Relaxed structures from a DFT study of these cases:
- the reaction HexSH → C6H13S* + H* (by S-H scission; HexSH = hexanethiol) on amorphous Al2O3 with 7.2 OH per nm²
- the reaction OH* + HexSH → C6H13S* + H2O (HexSH = hexanethiol) on amorphous Al2O3 with 7.2 OH per nm²
- hexanethiol adsorbed on amorphous Al2O3 with 7.2 OH per nm²

They can include metastable forms and reference structures, such as a clean host or a free molecule. Learned potentials proposed many of the starting structures, and made any amorphous part.

A slab (Al36C6H28O61S), relaxed in r2SCAN+rVV10 with the first 52 atoms held:
132
Lattice="10.3634 0 0 -0.0736 10.699 0 0 0 35" pbc="T T F"
H 0.559 4.656 6
H 9.607 0.713 6.198
H 5.632 10.403 6.731
O 0.467 5.129 6.828
O 9.748 10.666 6.761
H 9.216 6.821 7.071
O 5.081 10.394 7.52
H 5.85 3.325 7.611
H 1.074 0.032 7.696
O 8.667 6.339 7.703
O 9.895 2.857 7.856
O 7.309 9.059 7.923
O 7.394 1.112 8.008
O 5.21 2.731 8.013
O 2.407 3.369 8.13
Al 9.449 4.684 8.081
Al 1.776 5.05 8.104
O 2.843 6.349 8.106
Al 8.641 10.293 8.097
O 1.708 0.529 8.281
Al 1.059 2.227 8.485
Al 5.694 1.061 8.626
O 7.882 4.029 8.639
O 9.609 8.793 8.656
Al 8.473 2.212 8.85
Al 5.698 9.097 8.78
Al 8.071 7.672 8.858
O 3.776 9.044 9.201
Al 3.864 3.176 9.336
O 0.419 4.942 9.326
O 9.387 0.712 9.424
Al 3.141 7.388 9.432
O 4.031 1.361 9.509
O 6.329 7.542 9.528
Al 2.936 10.63 9.5
O 5.972 10.427 9.972
Al 6.879 4.149 10.114
O 0.801 2.328 10.245
O 5.134 4.168 10.174
Al 10.305 8.272 10.16
O 1.593 7.613 10.329
O 9.011 7.104 10.36
O 7.605 2.534 10.503
O 2.728 4.054 10.619
Al 0.226 0.58 10.739
O 4.096 6.629 10.674
Al 0.954 4.024 10.782
O 1.936 10.629 10.955
O 7.274 5.504 11.122
Al 5.875 6.843 11.183
O 9.971 9.604 11.252
Al 4.009 4.947 11.604
Al 5.896 10.121 11.643
Al 8.884 5.94 11.72
O 10.047 4.545 11.955
Al 8.027 1.818 12.084
Al 1.99 7.264 12.077
O 9.753 1.328 12.213
O 6.373 8.444 12.196
O 4.394 10.539 12.495
O 6.893 0.563 12.576
O 2.476 5.646 12.566
O 5.236 5.971 12.616
O 0.268 7.424 12.661
Al 2.559 10.398 12.684
O 4.522 3.558 12.756
Al 10.095 9.127 12.898
O 2.744 8.532 13.046
O 7.669 3.125 13.188
O 2.311 1.433 13.327
O 8.602 5.934 13.54
O 0.889 10.222 13.529
Al 0.409 1.201 13.711
Al 3.503 2.592 13.832
Al 6.03 3.337 13.76
Al 9.62 4.358 13.815
Al 7.064 8.476 13.878
Al 5.349 0.234 14.039
O 8.813 8.639 13.964
Al 2.265 5.351 14.307
Al 5.148 6.13 14.319
O 0.286 2.905 14.37
Al 9.964 7.02 14.437
O 5.084 1.915 14.497
O 0.544 5.487 14.528
H 1.22 3.253 14.666
O 2.637 3.739 14.811
O 6.486 7.141 14.847
O 6.611 9.972 14.776
O 9.415 0.897 14.924
O 6.032 4.695 14.901
O 3.504 6.562 14.866
Al 2.856 8.327 14.907
O 3.877 9.995 14.893
O 1.009 8.025 15.154
Al 7.616 5.628 15.297
O 8.654 4.125 15.371
Al 8.052 10.617 15.622
Al 9.158 2.487 15.853
O 8.936 6.791 15.949
H 3.873 10.04 15.867
H 0.912 8.202 16.099
O 7.595 1.529 16.317
H 8.657 7.646 16.345
O 2.999 8.585 16.684
O 8.47 9.411 16.802
H 6.905 1.75 16.941
H 5.72 3.649 17.073
H 3.743 5.275 17.161
H 3.356 7.863 17.199
O 9.993 2.464 17.36
H 0.429 2.976 17.477
H 9.008 9.68 17.549
H 1.346 4.838 17.58
S 7.087 5.471 17.806
H 8.263 4.829 17.936
C 5.991 4.019 18.064
C 3.96 5.536 18.203
H 4.598 6.429 18.178
H 6.583 3.276 18.6
H 2.291 6.844 18.64
C 1.55 4.841 18.659
H 4.126 3.511 18.937
H 1.896 3.834 18.92
C 4.751 4.406 18.853
C 2.655 5.854 18.933
H 10.209 6.105 19.103
H 9.888 4.367 19.255
C 0.269 5.148 19.421
H 5.035 4.695 19.869
H 2.846 5.91 20.012
H 0.456 5.207 20.496

A slab (Al36C6H28O61S), relaxed in r2SCAN+rVV10 with the first 52 atoms held:
132
Lattice="10.3634 0 0 -0.0736 10.699 0 0 0 35" pbc="T T F"
H 0.559 4.656 6
H 9.607 0.713 6.198
H 5.632 10.403 6.731
O 0.467 5.129 6.828
O 9.748 10.666 6.761
H 9.216 6.821 7.071
O 5.081 10.394 7.52
H 5.85 3.325 7.611
H 1.074 0.032 7.696
O 8.667 6.339 7.703
O 9.895 2.857 7.856
O 7.309 9.059 7.923
O 7.394 1.112 8.008
O 5.21 2.731 8.013
O 2.407 3.369 8.13
Al 9.449 4.684 8.081
Al 1.776 5.05 8.104
O 2.843 6.349 8.106
Al 8.641 10.293 8.097
O 1.708 0.529 8.281
Al 1.059 2.227 8.485
Al 5.694 1.061 8.626
O 7.882 4.029 8.639
O 9.609 8.793 8.656
Al 8.473 2.212 8.85
Al 5.698 9.097 8.78
Al 8.071 7.672 8.858
O 3.776 9.044 9.201
Al 3.864 3.176 9.336
O 0.419 4.942 9.326
O 9.387 0.712 9.424
Al 3.141 7.388 9.432
O 4.031 1.361 9.509
O 6.329 7.542 9.528
Al 2.936 10.63 9.5
O 5.972 10.427 9.972
Al 6.879 4.149 10.114
O 0.801 2.328 10.245
O 5.134 4.168 10.174
Al 10.305 8.272 10.16
O 1.593 7.613 10.329
O 9.011 7.104 10.36
O 7.605 2.534 10.503
O 2.728 4.054 10.619
Al 0.226 0.58 10.739
O 4.096 6.629 10.674
Al 0.954 4.024 10.782
O 1.936 10.629 10.955
O 7.274 5.504 11.122
Al 5.875 6.843 11.183
O 9.971 9.604 11.252
Al 4.009 4.947 11.604
Al 5.895 10.126 11.642
Al 8.886 5.938 11.718
O 10.043 4.541 11.953
Al 8.035 1.819 12.084
Al 1.994 7.263 12.077
O 9.756 1.321 12.224
O 6.374 8.448 12.185
O 4.394 10.539 12.497
O 6.894 0.568 12.574
O 2.476 5.644 12.565
O 5.236 5.967 12.613
O 0.271 7.425 12.66
Al 2.558 10.393 12.685
O 4.531 3.553 12.755
Al 10.099 9.128 12.896
O 2.749 8.529 13.048
O 7.692 3.124 13.202
O 2.314 1.428 13.334
O 8.6 5.935 13.537
O 0.892 10.219 13.533
Al 0.412 1.198 13.727
Al 3.506 2.591 13.831
Al 6.04 3.334 13.76
Al 9.6 4.352 13.818
Al 7.067 8.483 13.86
Al 5.347 0.226 14.039
O 8.814 8.646 13.958
Al 2.262 5.344 14.308
Al 5.147 6.121 14.316
O 0.27 2.907 14.372
Al 9.974 7.016 14.429
O 5.093 1.909 14.498
O 0.539 5.478 14.522
H 1.204 3.254 14.669
O 2.633 3.733 14.804
O 6.483 7.15 14.819
O 6.613 9.97 14.77
O 6.043 4.691 14.897
O 3.507 6.547 14.867
Al 2.868 8.312 14.913
O 3.892 9.966 14.899
O 9.438 0.891 14.967
O 1.019 8.017 15.151
Al 7.617 5.656 15.291
O 8.639 4.144 15.401
Al 8.049 10.613 15.619
Al 9.139 2.498 15.868
O 8.946 6.805 15.936
H 3.89 10.041 15.87
H 0.939 8.158 16.104
H 3.183 1.405 16.334
O 7.572 1.52 16.304
H 8.675 7.666 16.32
H 6.739 1.753 16.717
O 3.011 8.536 16.695
O 8.448 9.411 16.818
H 1.668 1.109 17.193
H 3.326 7.786 17.2
C 2.745 1.229 17.32
O 9.991 2.486 17.368
H 4.946 2.944 17.398
H 0.298 3.15 17.526
H 9.068 9.679 17.5
S 6.552 5.818 17.621
H 3.144 0.287 17.706
H 7.079 3.546 17.651
H 2.604 3.307 17.864
C 3.068 2.39 18.245
H 7.348 6.707 18.239
C 4.568 2.635 18.383
C 7.17 4.3 18.429
H 5.068 1.69 18.641
H 8.237 4.419 18.611
H 2.637 2.206 19.235
H 4.433 4.636 19.151
C 4.899 3.687 19.436
C 6.392 3.906 19.672
H 6.845 2.98 20.047
H 4.438 3.394 20.384
H 6.536 4.662 20.45

A slab (Al36C6H28O61S), relaxed in r2SCAN+rVV10 with the first 52 atoms held:
132
Lattice="10.3634 0 0 -0.0736 10.699 0 0 0 35" pbc="T T F"
H 0.559 4.656 6
H 9.607 0.713 6.198
H 5.632 10.403 6.731
O 0.467 5.129 6.828
O 9.748 10.666 6.761
H 9.216 6.821 7.071
O 5.081 10.394 7.52
H 5.85 3.325 7.611
H 1.074 0.032 7.696
O 8.667 6.339 7.703
O 9.895 2.857 7.856
O 7.309 9.059 7.923
O 7.394 1.112 8.008
O 5.21 2.731 8.013
O 2.407 3.369 8.13
Al 9.449 4.684 8.081
Al 1.776 5.05 8.104
O 2.843 6.349 8.106
Al 8.641 10.293 8.097
O 1.708 0.529 8.281
Al 1.059 2.227 8.485
Al 5.694 1.061 8.626
O 7.882 4.029 8.639
O 9.609 8.793 8.656
Al 8.473 2.212 8.85
Al 5.698 9.097 8.78
Al 8.071 7.672 8.858
O 3.776 9.044 9.201
Al 3.864 3.176 9.336
O 0.419 4.942 9.326
O 9.387 0.712 9.424
Al 3.141 7.388 9.432
O 4.031 1.361 9.509
O 6.329 7.542 9.528
Al 2.936 10.63 9.5
O 5.972 10.427 9.972
Al 6.879 4.149 10.114
O 0.801 2.328 10.245
O 5.134 4.168 10.174
Al 10.305 8.272 10.16
O 1.593 7.613 10.329
O 9.011 7.104 10.36
O 7.605 2.534 10.503
O 2.728 4.054 10.619
Al 0.226 0.58 10.739
O 4.096 6.629 10.674
Al 0.954 4.024 10.782
O 1.936 10.629 10.955
O 7.274 5.504 11.122
Al 5.875 6.843 11.183
O 9.971 9.604 11.252
Al 4.009 4.947 11.604
Al 5.903 10.123 11.642
Al 8.888 5.939 11.7
O 10.053 4.553 11.958
Al 8.014 1.814 12.085
Al 1.984 7.262 12.081
O 9.742 1.33 12.213
O 6.369 8.441 12.186
O 4.397 10.531 12.482
O 6.922 0.532 12.576
O 2.453 5.632 12.552
O 5.235 5.963 12.614
O 0.268 7.435 12.681
Al 2.558 10.388 12.731
O 4.496 3.573 12.774
Al 10.084 9.133 12.896
O 2.749 8.509 13.06
O 7.617 3.108 13.189
O 2.271 1.452 13.289
O 8.613 5.949 13.507
O 0.867 10.225 13.549
Al 0.388 1.21 13.711
Al 3.46 2.594 13.817
Al 5.996 3.33 13.777
Al 9.676 4.39 13.809
Al 7.046 8.51 13.865
O 8.798 8.645 13.965
Al 5.267 0.228 14.055
Al 2.256 5.337 14.295
Al 5.118 6.131 14.315
O 0.27 2.921 14.355
O 5.036 1.914 14.495
O 0.546 5.531 14.549
Al 9.969 7.066 14.485
H 1.218 3.247 14.679
O 2.593 3.724 14.811
O 3.478 6.528 14.841
O 6.473 7.145 14.794
O 6.53 9.974 14.788
O 3.636 10.13 14.803
O 9.383 0.922 14.949
O 6.042 4.713 14.908
Al 2.864 8.315 14.933
Al 7.628 5.655 15.079
O 1.004 8.058 15.225
O 8.639 4.173 15.331
Al 7.974 10.663 15.628
H 3.332 10.501 15.653
Al 9.086 2.531 15.813
O 8.836 6.766 15.942
H 0.787 8.614 15.99
O 7.52 1.596 16.271
H 8.543 7.613 16.34
O 3.312 8.471 16.636
H 6.789 1.846 16.84
H 4.761 3.543 16.789
O 8.431 9.457 16.787
S 1.498 0.03 17.138
H 4.331 1.112 17.092
H 3.258 7.654 17.136
H 0.764 1.184 17.243
O 10.018 2.58 17.282
H 9.219 9.667 17.302
H 0.042 3.424 17.52
H 3.087 5.194 17.584
H 4.705 5.905 17.591
C 4.667 3.747 17.86
C 4.076 5.137 18.049
H 2.807 2.715 18.127
C 4.393 1.26 18.177
H 5.684 3.721 18.275
H 5.461 1.232 18.433
C 3.837 2.641 18.498
H 4.046 9.856 18.5
C 2.204 0.054 18.832
C 3.725 0.094 18.898
H 3.967 5.384 19.108
H 1.757 0.918 19.324
H 1.769 9.858 19.338
H 3.791 2.785 19.586
H 3.987 0.135 19.963

A slab (Al36C6H28O61S), relaxed in r2SCAN+rVV10 with the first 52 atoms held:
132
Lattice="10.3634 0 0 -0.0736 10.699 0 0 0 35" pbc="T T F"
H 0.559 4.656 6
H 9.607 0.713 6.198
H 5.632 10.403 6.731
O 0.467 5.129 6.828
O 9.748 10.666 6.761
H 9.216 6.821 7.071
O 5.081 10.394 7.52
H 5.85 3.325 7.611
H 1.074 0.032 7.696
O 8.667 6.339 7.703
O 9.895 2.857 7.856
O 7.309 9.059 7.923
O 7.394 1.112 8.008
O 5.21 2.731 8.013
O 2.407 3.369 8.13
Al 9.449 4.684 8.081
Al 1.776 5.05 8.104
O 2.843 6.349 8.106
Al 8.641 10.293 8.097
O 1.708 0.529 8.281
Al 1.059 2.227 8.485
Al 5.694 1.061 8.626
O 7.882 4.029 8.639
O 9.609 8.793 8.656
Al 8.473 2.212 8.85
Al 5.698 9.097 8.78
Al 8.071 7.672 8.858
O 3.776 9.044 9.201
Al 3.864 3.176 9.336
O 0.419 4.942 9.326
O 9.387 0.712 9.424
Al 3.141 7.388 9.432
O 4.031 1.361 9.509
O 6.329 7.542 9.528
Al 2.936 10.63 9.5
O 5.972 10.427 9.972
Al 6.879 4.149 10.114
O 0.801 2.328 10.245
O 5.134 4.168 10.174
Al 10.305 8.272 10.16
O 1.593 7.613 10.329
O 9.011 7.104 10.36
O 7.605 2.534 10.503
O 2.728 4.054 10.619
Al 0.226 0.58 10.739
O 4.096 6.629 10.674
Al 0.954 4.024 10.782
O 1.936 10.629 10.955
O 7.274 5.504 11.122
Al 5.875 6.843 11.183
O 9.971 9.604 11.252
Al 4.009 4.947 11.604
Al 5.892 10.129 11.646
Al 8.892 5.934 11.7
O 10.051 4.546 11.949
Al 8.022 1.816 12.086
Al 1.986 7.265 12.083
O 9.748 1.326 12.214
O 6.365 8.448 12.189
O 4.391 10.532 12.509
O 6.91 0.547 12.573
O 2.476 5.648 12.571
O 5.234 5.965 12.618
O 0.261 7.416 12.661
Al 2.551 10.388 12.692
O 4.524 3.56 12.758
Al 10.089 9.12 12.896
O 2.731 8.528 13.064
O 7.647 3.123 13.186
O 2.308 1.421 13.328
O 8.606 5.918 13.513
O 0.874 10.218 13.534
Al 0.398 1.197 13.716
Al 3.492 2.59 13.814
Al 6.017 3.324 13.778
Al 9.657 4.349 13.805
Al 7.057 8.504 13.866
O 8.806 8.611 13.952
Al 5.309 0.213 14.074
O 0.301 2.913 14.32
Al 2.262 5.358 14.315
Al 5.125 6.133 14.32
O 5.065 1.907 14.494
O 0.539 5.498 14.534
Al 9.951 7.03 14.454
H 1.222 3.246 14.653
O 2.647 3.746 14.796
O 6.487 7.137 14.795
O 6.603 9.982 14.79
O 9.412 0.919 14.95
O 6.041 4.706 14.918
O 3.495 6.567 14.883
Al 2.829 8.333 14.944
O 3.839 9.971 14.915
Al 7.637 5.623 15.1
O 0.97 8.031 15.167
O 8.651 4.132 15.356
Al 8.031 10.655 15.654
Al 9.152 2.505 15.882
O 8.849 6.738 15.945
H 3.834 10.175 15.875
H 0.925 8.17 16.124
H 8.562 7.59 16.335
O 7.609 1.556 16.372
O 2.887 8.539 16.726
O 8.469 9.416 16.792
H 3.536 2.889 16.86
H 6.907 1.714 17.015
H 5.529 7.52 17.138
O 10.203 2.511 17.25
H 3.248 7.822 17.247
H 4.443 4.992 17.377
H 9.131 9.639 17.45
S 4.65 0.956 17.589
H 2.385 1.767 17.569
H 0.133 3.36 17.581
C 3.357 2.238 17.719
H 6.737 5.429 18.01
C 5.862 7.406 18.171
H 6.823 7.918 18.249
C 4.643 5.179 18.44
C 5.956 5.944 18.587
H 4.286 0.216 18.651
H 3.815 5.803 18.803
H 5.149 7.938 18.808
C 3.399 3.013 19.029
H 5.534 3.283 18.959
H 2.508 3.653 19.061
C 4.646 3.87 19.225
H 6.285 5.888 19.631
H 3.294 2.306 19.858
H 4.753 4.11 20.288

A slab (Al36C6H28O61S), relaxed in r2SCAN+rVV10 with the first 52 atoms held:
132
Lattice="10.3634 0 0 -0.0736 10.699 0 0 0 35" pbc="T T F"
H 0.559 4.656 6
H 9.607 0.713 6.198
H 5.632 10.403 6.731
O 0.467 5.129 6.828
O 9.748 10.666 6.761
H 9.216 6.821 7.071
O 5.081 10.394 7.52
H 5.85 3.325 7.611
H 1.074 0.032 7.696
O 8.667 6.339 7.703
O 9.895 2.857 7.856
O 7.309 9.059 7.923
O 7.394 1.112 8.008
O 5.21 2.731 8.013
O 2.407 3.369 8.13
Al 9.449 4.684 8.081
Al 1.776 5.05 8.104
O 2.843 6.349 8.106
Al 8.641 10.293 8.097
O 1.708 0.529 8.281
Al 1.059 2.227 8.485
Al 5.694 1.061 8.626
O 7.882 4.029 8.639
O 9.609 8.793 8.656
Al 8.473 2.212 8.85
Al 5.698 9.097 8.78
Al 8.071 7.672 8.858
O 3.776 9.044 9.201
Al 3.864 3.176 9.336
O 0.419 4.942 9.326
O 9.387 0.712 9.424
Al 3.141 7.388 9.432
O 4.031 1.361 9.509
O 6.329 7.542 9.528
Al 2.936 10.63 9.5
O 5.972 10.427 9.972
Al 6.879 4.149 10.114
O 0.801 2.328 10.245
O 5.134 4.168 10.174
Al 10.305 8.272 10.16
O 1.593 7.613 10.329
O 9.011 7.104 10.36
O 7.605 2.534 10.503
O 2.728 4.054 10.619
Al 0.226 0.58 10.739
O 4.096 6.629 10.674
Al 0.954 4.024 10.782
O 1.936 10.629 10.955
O 7.274 5.504 11.122
Al 5.875 6.843 11.183
O 9.971 9.604 11.252
Al 4.009 4.947 11.604
Al 5.884 10.123 11.64
Al 8.888 5.929 11.724
O 10.063 4.551 11.961
Al 8.021 1.817 12.09
Al 1.999 7.277 12.074
O 9.737 1.308 12.213
O 6.369 8.451 12.189
O 4.384 10.551 12.497
O 6.874 0.564 12.582
O 2.479 5.65 12.561
O 5.237 5.97 12.612
O 0.291 7.441 12.671
Al 2.549 10.399 12.686
O 4.507 3.588 12.79
Al 10.103 9.145 12.9
O 2.764 8.53 13.055
O 7.655 3.118 13.195
O 2.302 1.444 13.307
O 8.623 5.934 13.542
O 0.898 10.238 13.527
Al 0.378 1.224 13.733
Al 3.519 2.548 13.788
Al 6.038 3.343 13.785
Al 9.649 4.346 13.851
Al 7.078 8.494 13.862
Al 5.365 0.228 14.032
O 8.823 8.633 13.952
Al 2.258 5.393 14.29
Al 5.167 6.134 14.313
O 0.196 2.886 14.394
Al 9.974 7.035 14.43
O 5.076 1.911 14.491
O 0.56 5.502 14.551
H 1.616 3.336 14.817
O 2.58 3.708 14.793
O 6.497 7.156 14.817
O 6.614 9.971 14.781
O 6.035 4.702 14.909
O 3.518 6.532 14.87
Al 2.882 8.326 14.92
O 3.889 9.986 14.901
O 9.441 0.819 14.974
O 1.038 8.033 15.162
Al 7.633 5.659 15.297
O 8.641 4.166 15.417
Al 8.028 10.632 15.662
Al 9.226 2.502 15.793
O 8.953 6.824 15.943
H 3.908 10.06 15.872
H 0.953 8.158 16.116
O 7.584 1.569 16.263
H 8.665 7.682 16.323
H 3.392 1.481 16.43
O 3.068 8.515 16.696
H 6.844 1.817 16.818
O 8.38 9.419 16.868
H 1.849 1.193 17.249
H 3.366 7.753 17.191
O 10.039 2.448 17.327
C 2.926 1.289 17.4
H 5.118 3.01 17.511
H 9.023 9.671 17.533
H 0.25 3.177 17.557
S 6.557 5.835 17.628
H 7.31 3.62 17.75
H 3.301 0.33 17.769
H 2.767 3.343 18.027
H 7.277 6.818 18.196
C 3.251 2.419 18.364
C 4.75 2.679 18.494
C 7.307 4.411 18.496
H 5.265 1.737 18.731
H 8.354 4.645 18.681
H 4.566 4.657 19.303
H 2.834 2.195 19.352
C 5.075 3.722 19.557
C 6.565 3.998 19.756
H 7.061 3.094 20.13
H 4.654 3.395 20.513
H 6.692 4.766 20.525

A slab (Al36C6H28O61S), relaxed in r2SCAN+rVV10 with the first 52 atoms held:
132
Lattice="10.3634 0 0 -0.0736 10.699 0 0 0 35" pbc="T T F"
H 0.559 4.656 6
H 9.607 0.713 6.198
H 5.632 10.403 6.731
O 0.467 5.129 6.828
O 9.748 10.666 6.761
H 9.216 6.821 7.071
O 5.081 10.394 7.52
H 5.85 3.325 7.611
H 1.074 0.032 7.696
O 8.667 6.339 7.703
O 9.895 2.857 7.856
O 7.309 9.059 7.923
O 7.394 1.112 8.008
O 5.21 2.731 8.013
O 2.407 3.369 8.13
Al 9.449 4.684 8.081
Al 1.776 5.05 8.104
O 2.843 6.349 8.106
Al 8.641 10.293 8.097
O 1.708 0.529 8.281
Al 1.059 2.227 8.485
Al 5.694 1.061 8.626
O 7.882 4.029 8.639
O 9.609 8.793 8.656
Al 8.473 2.212 8.85
Al 5.698 9.097 8.78
Al 8.071 7.672 8.858
O 3.776 9.044 9.201
Al 3.864 3.176 9.336
O 0.419 4.942 9.326
O 9.387 0.712 9.424
Al 3.141 7.388 9.432
O 4.031 1.361 9.509
O 6.329 7.542 9.528
Al 2.936 10.63 9.5
O 5.972 10.427 9.972
Al 6.879 4.149 10.114
O 0.801 2.328 10.245
O 5.134 4.168 10.174
Al 10.305 8.272 10.16
O 1.593 7.613 10.329
O 9.011 7.104 10.36
O 7.605 2.534 10.503
O 2.728 4.054 10.619
Al 0.226 0.58 10.739
O 4.096 6.629 10.674
Al 0.954 4.024 10.782
O 1.936 10.629 10.955
O 7.274 5.504 11.122
Al 5.875 6.843 11.183
O 9.971 9.604 11.252
Al 4.009 4.947 11.604
Al 5.898 10.12 11.638
Al 8.894 5.935 11.7
O 10.052 4.546 11.953
Al 8.019 1.817 12.085
Al 1.984 7.261 12.084
O 9.744 1.328 12.214
O 6.373 8.443 12.186
O 4.392 10.528 12.477
O 6.9 0.55 12.571
O 2.474 5.643 12.575
O 5.233 5.971 12.623
O 0.256 7.413 12.659
Al 2.557 10.391 12.701
O 4.514 3.568 12.754
Al 10.093 9.12 12.898
O 2.726 8.525 13.063
O 7.643 3.129 13.18
O 2.301 1.435 13.314
O 8.606 5.92 13.514
O 0.873 10.225 13.539
Al 0.394 1.203 13.716
Al 3.488 2.594 13.814
Al 6.013 3.338 13.763
Al 9.66 4.351 13.808
Al 7.054 8.497 13.867
Al 5.318 0.226 14.031
O 8.805 8.621 13.961
O 0.303 2.916 14.327
Al 2.266 5.352 14.321
Al 5.115 6.14 14.328
O 5.075 1.913 14.465
O 0.542 5.504 14.537
Al 9.949 7.031 14.457
H 1.217 3.241 14.671
O 2.66 3.745 14.823
O 6.481 7.139 14.805
O 6.587 9.978 14.773
O 9.395 0.924 14.944
O 6.035 4.708 14.915
O 3.482 6.575 14.887
Al 2.836 8.351 14.946
O 3.797 10.033 14.855
Al 7.63 5.625 15.093
O 0.964 8.046 15.167
O 8.645 4.131 15.356
Al 8.016 10.646 15.637
H 3.729 10.313 15.79
Al 9.115 2.497 15.886
O 8.841 6.736 15.938
H 0.778 8.437 16.029
H 8.56 7.584 16.342
O 7.568 1.538 16.356
O 2.997 8.634 16.695
H 3.866 2.502 16.816
O 8.482 9.402 16.763
H 6.802 1.738 16.908
H 0.626 5.562 17.18
S 4.372 1.368 17.333
O 10.138 2.48 17.273
H 2.905 7.884 17.283
H 8.852 9.666 17.606
H 0.006 3.314 17.681
H 3.022 5.878 17.844
H 2.122 3.595 18.025
H 0.806 7.129 17.956
C 0.884 6.052 18.122
H 2.313 1.401 18.532
C 2.269 5.648 18.61
H 4.479 3.921 18.729
C 3.354 1.281 18.839
C 2.352 4.163 18.934
H 0.12 5.784 18.857
H 3.474 0.252 19.182
C 3.706 3.737 19.484
H 2.541 6.231 19.497
H 1.568 3.908 19.661
C 3.757 2.275 19.92
H 4.765 2.034 20.271
H 3.964 4.368 20.342
H 3.08 2.127 20.77

A slab (Al36H14O61), relaxed in r2SCAN+rVV10 with the first 52 atoms held:
111
Lattice="10.3634 0 0 -0.0736 10.699 0 0 0 35" pbc="T T F"
H 0.559 4.656 6
H 9.607 0.713 6.199
H 5.632 10.403 6.731
O 0.467 5.129 6.829
O 9.748 10.666 6.761
H 9.216 6.821 7.071
O 5.081 10.394 7.52
H 5.85 3.325 7.611
H 1.074 0.032 7.696
O 8.667 6.339 7.703
O 9.895 2.857 7.856
O 7.309 9.059 7.923
O 7.394 1.112 8.008
O 5.21 2.731 8.013
O 2.407 3.369 8.13
Al 9.449 4.684 8.081
Al 1.776 5.05 8.104
O 2.843 6.349 8.106
Al 8.641 10.293 8.097
O 1.708 0.529 8.281
Al 1.059 2.227 8.485
Al 5.694 1.061 8.626
O 7.882 4.029 8.639
O 9.609 8.793 8.656
Al 8.473 2.212 8.85
Al 5.698 9.097 8.78
Al 8.071 7.672 8.858
O 3.776 9.044 9.201
Al 3.864 3.176 9.336
O 0.419 4.942 9.326
O 9.387 0.712 9.424
Al 3.141 7.388 9.432
O 4.031 1.361 9.509
O 6.329 7.542 9.528
Al 2.936 10.63 9.5
O 5.972 10.427 9.972
Al 6.879 4.149 10.114
O 0.801 2.328 10.245
O 5.134 4.168 10.174
Al 10.305 8.272 10.16
O 1.593 7.613 10.329
O 9.011 7.104 10.36
O 7.605 2.534 10.503
O 2.728 4.054 10.619
Al 0.226 0.58 10.739
O 4.096 6.629 10.674
Al 0.954 4.024 10.781
O 1.936 10.629 10.955
O 7.274 5.504 11.122
Al 5.875 6.843 11.183
O 9.971 9.604 11.252
Al 4.009 4.947 11.604
Al 5.886 10.123 11.642
Al 8.892 5.933 11.7
O 10.055 4.546 11.953
Al 8.014 1.818 12.089
Al 1.988 7.267 12.083
O 9.744 1.33 12.21
O 6.371 8.45 12.192
O 4.387 10.534 12.501
O 6.889 0.553 12.577
O 2.476 5.649 12.568
O 5.235 5.971 12.621
O 0.266 7.421 12.662
Al 2.551 10.396 12.688
O 4.511 3.569 12.771
Al 10.094 9.122 12.897
O 2.732 8.533 13.064
O 7.63 3.125 13.179
O 2.307 1.427 13.323
O 8.612 5.926 13.511
O 0.876 10.226 13.533
Al 0.397 1.206 13.71
Al 3.492 2.587 13.833
Al 6.01 3.334 13.782
Al 9.673 4.36 13.809
Al 7.062 8.506 13.872
Al 5.344 0.233 14.045
O 8.814 8.617 13.962
O 0.303 2.915 14.342
Al 2.267 5.353 14.311
Al 5.128 6.141 14.325
O 5.07 1.911 14.498
O 0.547 5.512 14.534
Al 9.956 7.037 14.46
H 1.249 3.25 14.658
O 2.62 3.737 14.8
O 6.489 7.145 14.805
O 6.621 9.992 14.786
O 9.396 0.922 14.92
O 6.044 4.715 14.918
O 3.49 6.566 14.878
Al 2.845 8.334 14.935
O 3.887 9.985 14.909
Al 7.64 5.626 15.093
O 0.978 8.044 15.173
O 8.654 4.134 15.341
Al 8.045 10.652 15.654
Al 9.172 2.511 15.863
O 8.853 6.736 15.942
H 3.89 10.061 15.88
H 0.821 8.393 16.059
H 8.57 7.581 16.349
O 7.614 1.557 16.369
O 3.003 8.614 16.691
O 8.495 9.416 16.788
H 7.009 1.77 17.078
O 10.121 2.468 17.29
H 2.977 7.872 17.294
H 0.333 3.194 17.525
H 8.968 9.671 17.581
